Relaxed point defects in TiSn2O6 (Pnn2)

Each is one defect in a periodic cell, named by the atoms that it adds and removes. Nearby atoms may have rearranged, and its site needn't be the most stable one. Unless it was free, the lattice is the bulk crystal's, which may come from another functional.

One O vacancy (O83Sn28Ti14, charge +2), loosely relaxed in r2SCAN:
125
Lattice="0 -9.4288 -3.1275 0 4.7144 -9.3825 14.1411 -4.7144 3.1275" pbc="T T T"
Ti 0.007 -4.707 -12.368
O 0.854 -5.63 -10.946
O 5.739 -5.613 -10.894
O 3.901 -3.755 -10.885
Sn 2.313 -2.37 -10.928
O 0.854 -0.911 -10.94
O 10.881 -7.935 -9.372
O 3.177 -6.26 -9.373
O 7.972 -6.209 -9.379
Sn 4.591 -4.908 -9.374
O 1.432 -3.371 -9.37
O 3.26 -1.44 -9.375
Sn 4.751 -0.033 -9.375
O 1.391 1.357 -9.409
Ti 7.147 -7.043 -7.894
O 5.738 -5.609 -7.859
O 3.901 -3.753 -7.864
O 8.455 -8.457 -7.809
O 13.281 -8.522 -7.802
Sn 2.255 -7.148 -7.78
Sn 11.837 -7.026 -7.804
O 0.854 -5.625 -7.8
O 10.327 -5.594 -7.817
O 13.262 -3.827 -7.811
O 8.382 -3.748 -7.821
Sn 2.316 -2.366 -7.813
O 5.698 -1.012 -7.811
O 0.857 -0.903 -7.81
O 10.292 -0.932 -7.81
O 3.803 0.886 -7.81
O 8.425 0.928 -7.806
Sn 2.26 2.276 -7.833
Ti 7.05 2.297 -7.818
Ti 7.228 -2.194 -7.56
O 6.175 -7.958 -6.283
O 10.857 -7.953 -6.256
O 3.285 -6.167 -6.281
O 7.926 -6.186 -6.288
Sn 4.772 -4.703 -6.259
O 1.414 -3.355 -6.261
O 12.737 -1.362 -6.257
O 6.182 1.485 -6.269
Sn 9.407 -9.413 -6.241
O 1.388 -8.072 -6.207
O 12.746 -6.09 -6.236
Sn 9.385 -4.692 -6.249
O 6.239 -3.197 -6.223
O 10.848 -3.239 -6.24
O 3.279 -1.481 -6.244
O 7.997 -1.405 -6.153
Sn 4.734 -0.036 -6.244
Sn 9.462 0.065 -6.232
O 1.363 1.345 -6.245
Ti 14.128 -9.43 -6.111
Ti 0.008 -4.72 -6.118
Ti 14.127 -4.725 -6.121
Ti 7.008 -7.129 -4.845
O 10.334 -10.328 -4.672
O 3.822 -8.515 -4.672
O 8.433 -8.463 -4.695
O 13.273 -8.526 -4.685
Sn 2.332 -7.077 -4.682
Sn 11.807 -7.058 -4.683
O 5.701 -5.672 -4.701
O 0.876 -5.609 -4.683
O 10.341 -5.6 -4.691
O 3.815 -3.812 -4.691
O 13.273 -3.816 -4.693
O 8.449 -3.73 -4.681
Sn 2.307 -2.391 -4.68
Sn 11.846 -2.325 -4.686
O 5.696 -0.964 -4.671
O 0.857 -0.913 -4.682
O 10.36 -0.885 -4.672
O 3.79 0.891 -4.685
Ti 7.016 -2.406 -4.541
O 6.231 -7.912 -3.153
O 7.994 -6.122 -3.195
O 7.935 -10.909 -3.119
O 12.746 -10.803 -3.114
Sn 4.773 -9.421 -3.107
Sn 9.378 -9.405 -3.116
O 1.421 -8.063 -3.111
O 10.84 -7.961 -3.115
O 3.28 -6.186 -3.111
O 12.723 -6.093 -3.118
Sn 4.733 -4.753 -3.122
Sn 9.45 -4.637 -3.132
O 1.404 -3.342 -3.106
O 6.189 -3.26 -3.092
O 10.884 -3.224 -3.116
O 3.274 -1.467 -3.123
O 7.941 -1.485 -3.079
O 12.756 -1.379 -3.108
Sn 4.723 -0.029 -3.117
Ti 0.004 -4.711 -2.989
Ti 14.122 -4.737 -2.979
Ti 7.21 -6.918 -1.805
Sn 11.818 -11.755 -1.562
O 10.322 -10.313 -1.555
O 13.279 -8.528 -1.559
Sn 11.82 -7.063 -1.552
O 5.69 -5.729 -1.551
O 10.297 -5.641 -1.56
O 3.828 -3.809 -1.553
O 8.372 -8.467 -1.548
O 8.417 -3.784 -1.548
O 13.268 -3.826 -1.541
Sn 2.34 -2.362 -1.549
Ti 7.099 -2.321 -1.497
Sn 11.826 -2.338 -1.538
O 5.697 -0.959 -1.544
O 0.865 -0.903 -1.546
O 12.748 -10.798 0.001
Sn 9.389 -9.383 0.002
O 10.844 -7.951 0.008
O 7.821 -6.304 0.013
O 12.733 -6.099 0.014
Sn 9.36 -4.74 0.006
O 10.842 -3.265 0.014
O 6.193 -3.241 0.043
O 3.287 -1.451 0.048
Ti 14.121 -4.732 0.154
Sn 11.818 -7.063 1.578
O 13.266 -3.819 1.576

One O vacancy (O83Sn28Ti14), loosely relaxed in r2SCAN:
125
Lattice="0 -9.4288 -3.1275 0 4.7144 -9.3825 14.1411 -4.7144 3.1275" pbc="T T T"
Ti -0.001 -4.713 -12.371
O 3.769 -3.83 -10.962
O 0.867 -5.595 -10.942
Sn 2.313 -2.397 -10.942
O 0.876 -0.891 -10.933
O 10.871 -7.953 -9.374
O 7.92 -6.174 -9.376
O 3.342 -6.131 -9.374
Sn 9.385 -4.68 -9.382
Sn 5.107 -4.317 -9.37
O 1.355 -3.314 -9.373
O 3.284 -1.492 -9.375
Sn 4.747 -0.044 -9.378
O 1.396 1.396 -9.333
Ti 0 -4.713 -9.24
Ti 0.022 0.01 -9.235
O 8.45 -8.457 -7.805
O 13.257 -8.535 -7.817
Sn 2.385 -7.029 -7.84
Ti 7.064 -7.013 -7.84
Sn 11.827 -7.039 -7.802
O 5.707 -5.719 -7.767
O 0.866 -5.595 -7.803
O 10.329 -5.607 -7.82
O 3.77 -3.822 -7.784
O 8.415 -3.76 -7.813
Sn 2.314 -2.392 -7.803
O 5.683 -1.014 -7.812
O 0.874 -0.892 -7.805
O 10.302 -0.925 -7.807
O 3.812 0.881 -7.82
O 8.425 0.936 -7.818
Ti 6.993 2.348 -7.765
Sn 2.385 2.396 -7.775
Ti 7.161 -2.267 -7.609
Sn 9.389 -9.408 -6.254
O 1.396 -8.037 -6.286
Sn 4.741 -4.723 -6.257
O 12.745 -1.378 -6.258
O 6.206 1.445 -6.254
O 6.189 -7.992 -6.239
O 10.86 -7.953 -6.246
O 3.285 -6.174 -6.226
O 7.945 -6.21 -6.248
O 12.756 -6.087 -6.242
Sn 9.384 -4.707 -6.246
O 1.365 -3.327 -6.236
O 10.857 -3.255 -6.247
O 6.217 -3.235 -6.232
O 3.259 -1.46 -6.236
O 7.965 -1.446 -6.197
Sn 4.736 -0.032 -6.248
Sn 9.407 0.059 -6.239
O 1.396 1.394 -6.243
Ti 0.02 0.028 -6.121
Ti 7.004 -7.138 -4.789
O 10.343 -10.325 -4.691
O 3.795 -8.536 -4.688
O 8.445 -8.472 -4.683
O 13.256 -8.54 -4.679
Sn 2.302 -7.105 -4.701
Sn 11.825 -7.048 -4.68
O 5.693 -5.687 -4.69
O 0.859 -5.614 -4.687
O 10.344 -5.607 -4.682
O 3.799 -3.813 -4.68
O 8.447 -3.752 -4.681
O 13.269 -3.818 -4.681
Sn 2.306 -2.383 -4.676
Sn 11.828 -2.329 -4.688
O 5.681 -0.987 -4.677
O 0.863 -0.894 -4.68
O 10.351 -0.889 -4.687
O 3.809 0.885 -4.678
Ti 7.028 -2.401 -4.534
O 7.957 -10.925 -3.141
O 12.738 -10.809 -3.119
Sn 4.735 -9.445 -3.11
Sn 9.392 -9.417 -3.125
O 1.364 -8.043 -3.133
O 10.854 -7.961 -3.116
O 6.211 -7.949 -3.148
O 3.248 -6.185 -3.134
O 7.972 -6.161 -3.138
O 12.747 -6.087 -3.118
Sn 4.723 -4.765 -3.126
Sn 9.424 -4.666 -3.122
O 1.38 -3.343 -3.115
O 6.181 -3.274 -3.106
O 10.87 -3.239 -3.121
O 3.263 -1.487 -3.109
O 7.941 -1.493 -3.109
O 12.756 -1.385 -3.118
Sn 4.72 -0.051 -3.114
Ti 14.138 -9.433 -2.992
Ti 0.015 0.011 -3.002
Ti 7.17 -6.977 -1.725
Sn 11.815 -11.773 -1.563
O 5.708 -10.434 -1.604
O 10.33 -10.328 -1.554
O 8.407 -8.484 -1.562
O 13.264 -8.542 -1.551
Sn 11.832 -7.05 -1.557
O 5.67 -5.735 -1.559
O 3.79 -3.844 -1.556
O 8.425 -3.788 -1.558
O 13.265 -3.819 -1.558
Sn 11.82 -2.34 -1.551
O 5.692 -0.974 -1.553
O 0.871 -0.892 -1.562
O 10.309 -5.636 -1.55
Sn 2.303 -2.398 -1.54
Ti 7.078 -2.345 -1.454
O 12.747 -10.811 0.005
O 10.854 -7.96 0.002
O 7.838 -6.301 0.004
O 12.746 -6.094 0.01
Sn 9.349 -4.732 0.013
O 6.2 -3.274 -0.005
O 10.843 -3.266 0.004
O 3.287 -1.472 -0.015
Ti 14.138 -9.439 0.139
O 13.272 -8.535 1.571
Sn 11.818 -7.057 1.569
O 13.269 -3.815 1.557

One O vacancy (O83Sn28Ti14, charge -1, atomic moments summing to 0.9 μB), loosely relaxed in r2SCAN:
125
Lattice="0 -9.4288 -3.1275 0 4.7144 -9.3825 14.1411 -4.7144 3.1275" pbc="T T T"
O 0.863 -5.597 -10.94
O 3.766 -3.829 -10.948
Sn 2.317 -2.399 -10.937
O 0.877 -0.893 -10.931
O 10.874 -7.958 -9.373
O 7.935 -6.159 -9.392
O 3.313 -6.147 -9.372
Sn 9.376 -4.687 -9.381
Sn 5.149 -4.298 -9.372
O 1.345 -3.311 -9.371
O 3.279 -1.488 -9.375
Sn 4.751 -0.039 -9.376
O 1.383 1.396 -9.336
Ti 14.138 -9.429 -9.24
Ti 0.021 0.005 -9.233
Ti 7.031 -7.047 -7.908
O 8.463 -8.45 -7.81
O 13.251 -8.541 -7.815
Sn 2.376 -7.039 -7.838
Sn 11.822 -7.04 -7.801
O 5.693 -5.709 -7.789
O 0.863 -5.596 -7.8
O 10.341 -5.601 -7.816
O 3.769 -3.826 -7.799
O 13.266 -3.829 -7.811
O 8.426 -3.749 -7.811
Sn 2.321 -2.396 -7.805
O 5.664 -1.028 -7.81
O 0.874 -0.897 -7.804
O 10.311 -0.927 -7.808
O 3.789 0.866 -7.817
O 8.437 0.936 -7.818
Sn 2.38 2.387 -7.778
Ti 7.008 2.368 -7.817
Ti 7.16 -2.262 -7.62
Sn 9.379 -9.412 -6.257
O 1.384 -8.036 -6.28
O 6.177 -7.998 -6.254
Sn 4.743 -4.728 -6.269
O 12.75 -1.386 -6.258
O 6.191 1.419 -6.263
O 10.86 -7.958 -6.246
O 3.276 -6.176 -6.228
O 7.947 -6.192 -6.249
O 12.761 -6.097 -6.241
Sn 9.378 -4.705 -6.246
O 1.361 -3.327 -6.237
O 10.86 -3.259 -6.245
O 6.213 -3.247 -6.23
O 3.253 -1.464 -6.236
O 7.962 -1.441 -6.197
Sn 4.735 -0.033 -6.244
Sn 9.4 0.057 -6.242
O 1.375 1.389 -6.244
Ti 14.139 -9.43 -6.111
Ti 0.016 0.022 -6.119
Ti 7.032 -7.105 -4.842
O 10.351 -10.322 -4.694
O 3.783 -8.542 -4.679
O 8.451 -8.461 -4.687
O 13.251 -8.545 -4.676
Sn 2.303 -7.106 -4.699
Sn 11.82 -7.051 -4.68
O 5.677 -5.694 -4.695
O 0.861 -5.614 -4.685
O 10.35 -5.604 -4.679
O 3.788 -3.821 -4.688
O 13.261 -3.827 -4.681
O 8.458 -3.745 -4.678
Sn 2.309 -2.385 -4.675
Sn 11.826 -2.331 -4.688
O 5.665 -0.998 -4.673
O 0.862 -0.897 -4.677
O 10.356 -0.889 -4.69
O 3.784 0.872 -4.674
Ti 7.022 -2.401 -4.548
O 7.966 -6.153 -3.155
O 7.961 -10.906 -3.137
O 12.745 -10.818 -3.118
Sn 4.737 -9.448 -3.098
Sn 9.383 -9.422 -3.128
O 1.358 -8.041 -3.129
O 6.204 -7.954 -3.129
O 10.854 -7.967 -3.117
O 3.244 -6.185 -3.133
O 12.747 -6.097 -3.116
Sn 4.724 -4.763 -3.13
Sn 9.418 -4.664 -3.121
O 1.373 -3.341 -3.115
O 6.171 -3.286 -3.103
O 10.874 -3.243 -3.12
O 3.259 -1.487 -3.106
O 7.942 -1.48 -3.105
O 12.759 -1.392 -3.117
Sn 4.724 -0.046 -3.112
Ti 14.137 -9.436 -2.992
Ti 0.011 0.005 -3
Ti 7.148 -6.992 -1.759
Sn 11.809 -11.776 -1.563
O 5.686 -10.418 -1.582
O 10.344 -10.319 -1.556
O 8.426 -8.46 -1.563
O 13.258 -8.547 -1.551
Sn 11.824 -7.056 -1.555
O 5.662 -5.737 -1.561
O 3.775 -3.853 -1.558
O 8.433 -3.787 -1.555
O 13.257 -3.828 -1.555
O 0.871 -0.894 -1.562
O 10.31 -5.639 -1.549
Sn 2.306 -2.401 -1.539
Ti 7.065 -2.347 -1.483
Sn 11.815 -2.343 -1.548
O 5.672 -0.972 -1.547
O 12.754 -10.82 0.005
O 10.854 -7.966 0.005
O 7.833 -6.295 0.015
O 12.748 -6.103 0.01
Sn 9.336 -4.741 0.014
O 6.182 -3.285 -0.005
O 10.845 -3.273 0.004
O 3.276 -1.47 -0.012
Ti 14.137 -9.443 0.14
Sn 11.814 -7.062 1.571
O 13.263 -3.821 1.559

One O vacancy (O83Sn28Ti14, charge +1, atomic moments summing to 0.7 μB), loosely relaxed in r2SCAN:
125
Lattice="0 -9.4288 -3.1275 0 4.7144 -9.3825 14.1411 -4.7144 3.1275" pbc="T T T"
Ti 0.002 -4.704 -12.371
O 0.873 -5.604 -10.941
Sn 2.305 -2.375 -10.935
O 0.864 -0.891 -10.933
O 10.873 -7.944 -9.373
O 3.307 -6.159 -9.375
O 7.939 -6.186 -9.379
Sn 4.777 -4.703 -9.373
Sn 9.383 -4.673 -9.382
O 1.386 -3.333 -9.37
O 3.272 -1.468 -9.372
Sn 4.751 -0.043 -9.375
O 1.393 1.385 -9.366
Ti 0.002 0.008 -9.244
Ti 7.106 -7.036 -7.856
O 8.454 -8.459 -7.807
O 13.267 -8.53 -7.809
Sn 2.33 -7.079 -7.811
Sn 11.831 -7.031 -7.802
O 5.709 -5.705 -7.773
O 0.873 -5.604 -7.807
O 10.329 -5.599 -7.82
O 3.799 -3.794 -7.785
O 8.396 -3.762 -7.815
Sn 2.308 -2.372 -7.805
O 5.688 -1.017 -7.81
O 0.867 -0.886 -7.806
O 10.301 -0.927 -7.81
O 3.813 0.891 -7.814
O 8.425 0.93 -7.813
Sn 2.333 2.347 -7.806
Ti 7.031 2.328 -7.78
Ti 7.188 -2.243 -7.582
O 1.392 -8.048 -6.255
O 6.193 -7.985 -6.255
O 10.858 -7.95 -6.25
O 7.944 -6.204 -6.262
O 12.745 -1.37 -6.258
O 6.195 1.463 -6.263
Sn 9.4 -9.413 -6.247
O 3.283 -6.169 -6.247
O 12.754 -6.087 -6.239
Sn 4.758 -4.709 -6.244
Sn 9.387 -4.701 -6.247
O 1.375 -3.329 -6.243
O 6.229 -3.217 -6.224
O 10.853 -3.245 -6.244
O 3.264 -1.462 -6.237
O 7.982 -1.429 -6.183
Sn 4.736 -0.035 -6.247
Sn 9.434 0.06 -6.237
O 1.399 1.391 -6.245
Ti 14.136 -9.427 -6.113
Ti 0.002 -4.715 -6.119
Ti 0.002 0.01 -6.117
Ti 7.011 -7.135 -4.81
O 10.346 -10.323 -4.682
O 3.807 -8.525 -4.692
O 8.443 -8.47 -4.686
O 13.264 -8.534 -4.68
Sn 2.314 -7.09 -4.693
Sn 11.819 -7.051 -4.681
O 5.698 -5.682 -4.688
O 0.867 -5.606 -4.686
O 10.348 -5.6 -4.685
O 3.805 -3.811 -4.675
O 13.272 -3.811 -4.682
O 8.448 -3.745 -4.682
Sn 2.306 -2.384 -4.679
Sn 11.838 -2.324 -4.688
O 5.69 -0.976 -4.677
O 0.865 -0.893 -4.683
O 10.359 -0.884 -4.681
O 3.806 0.898 -4.686
Ti 7.029 -2.401 -4.525
O 6.223 -7.932 -3.151
O 7.986 -6.146 -3.163
O 7.955 -10.922 -3.134
O 12.745 -10.807 -3.116
Sn 4.754 -9.429 -3.126
Sn 9.39 -9.413 -3.12
O 1.379 -8.042 -3.127
O 10.85 -7.959 -3.116
O 3.257 -6.181 -3.125
O 12.741 -6.087 -3.117
Sn 4.727 -4.762 -3.118
Sn 9.439 -4.65 -3.128
O 1.389 -3.338 -3.111
O 6.185 -3.269 -3.098
O 10.876 -3.227 -3.119
O 3.268 -1.475 -3.117
O 7.947 -1.492 -3.097
O 12.759 -1.381 -3.114
Sn 4.723 -0.041 -3.123
Ti 0.002 -0.005 -2.989
Ti 7.19 -6.953 -1.763
Sn 11.817 -11.765 -1.563
O 5.711 -10.416 -1.601
O 10.329 -10.32 -1.553
O 3.797 -8.514 -1.583
O 8.389 -8.481 -1.558
O 13.267 -8.536 -1.553
Sn 11.825 -7.054 -1.554
O 5.676 -5.74 -1.554
O 10.304 -5.638 -1.555
O 3.807 -3.831 -1.551
O 8.422 -3.791 -1.555
O 13.27 -3.817 -1.557
O 5.695 -0.968 -1.558
O 0.872 -0.894 -1.557
Sn 2.323 -2.382 -1.547
Ti 7.082 -2.342 -1.46
Sn 11.825 -2.337 -1.545
O 12.75 -10.807 0.004
O 10.847 -7.953 0.005
O 7.826 -6.311 0.007
O 12.743 -6.095 0.01
Sn 9.354 -4.738 0.009
O 6.205 -3.27 0.01
O 10.843 -3.266 0.008
O 3.287 -1.461 0.006
Ti 14.137 -9.429 0.135
O 13.265 -8.536 1.57
Sn 11.818 -7.057 1.573
O 13.267 -3.818 1.565
